Relaxed structures: HfS3 on MoTeSe

In the stack, the two sheets are strained by up to about 3% to share a cell.

The stack (Hf12Mo11S36Se11Te11), relaxed in r2SCAN+rVV10:
81
Lattice="8.9356 0 0 0.3646 12.4106 0 0 0 26.7612" pbc="T T F"
Te 1.914 0.379 6.99
Te 7.634 1.509 6.991
Te 4.416 2.636 6.999
Te 1.201 3.764 7.003
Te 6.918 4.891 7.003
Te 3.7 6.014 7.008
Te 0.483 7.14 7.005
Te 6.201 8.268 7
Te 2.986 9.395 6.995
Te 8.709 10.527 6.987
Te 5.492 11.658 6.988
Mo 8.929 0 8.842
Mo 5.716 1.13 8.846
Mo 6.79 10.157 8.845
Mo 3.572 11.281 8.843
Mo 2.499 2.258 8.855
Mo 8.22 3.388 8.856
Mo 5.002 4.514 8.862
Mo 1.782 5.641 8.866
Mo 7.499 6.772 8.862
Mo 4.282 7.9 8.861
Mo 1.066 9.029 8.852
Se 5.492 11.657 10.447
Se 1.911 0.368 10.45
Se 7.638 1.5 10.455
Se 4.423 2.623 10.464
Se 1.202 3.753 10.475
Se 6.923 4.887 10.474
Se 3.701 6.015 10.477
Se 0.481 7.151 10.474
Se 6.201 8.283 10.466
Se 2.98 9.405 10.462
Se 8.705 10.536 10.456
S 2.066 1.061 13.912
S 6.852 1.44 13.909
S 8.078 3.112 13.879
S 3.941 3.517 13.907
S 5.169 5.187 13.887
S 1.036 5.578 13.889
S 2.244 7.262 13.883
S 7.057 7.63 13.908
S 8.257 9.32 13.891
S 4.151 9.716 13.895
S 5.354 11.405 13.934
S 1.221 11.788 13.88
Hf 8.932 1.247 15.452
Hf 6.017 3.319 15.455
Hf 3.102 5.391 15.453
Hf 9.121 7.451 15.453
Hf 6.202 9.515 15.462
Hf 3.28 11.587 15.459
S 4.467 1.247 16.342
S 1.55 3.319 16.339
S 7.569 5.383 16.338
S 4.651 7.451 16.34
S 1.734 9.523 16.337
S 7.752 11.588 16.339
S 1.457 0.218 17.311
S 7.478 2.284 17.309
S 4.559 4.351 17.31
S 1.642 6.422 17.31
S 7.662 8.486 17.311
S 4.741 10.554 17.314
Hf 5.927 0.214 18.191
Hf 3.01 2.285 18.192
Hf 9.028 4.351 18.191
Hf 6.11 6.418 18.191
Hf 3.194 8.49 18.193
Hf 9.211 10.557 18.192
S 7.993 0.024 19.747
S 5.081 2.09 19.749
S 8.175 6.229 19.747
S 5.263 8.295 19.749
S 3.861 0.414 19.755
S 0.945 2.478 19.755
S 2.159 4.159 19.752
S 6.961 4.547 19.753
S 4.044 6.618 19.754
S 1.127 8.683 19.754
S 2.341 10.364 19.752
S 7.144 10.752 19.752
